Relaxed crystal structures

Sr4Bi6O19 (I23), relaxed in r2SCAN:
{"group": "I23", "cell": {"a": 9.717}, "sites": [["Sr", "8c", 0.1433, 0.1433, 0.1433], ["Bi", "12e", 0.1665, 0.5, 0], ["O", "2a", 0, 0, 0], ["O", "12d", 0.3574, 0, 0], ["O", "24f", 0.0087, 0.2845, 0.6783]]}
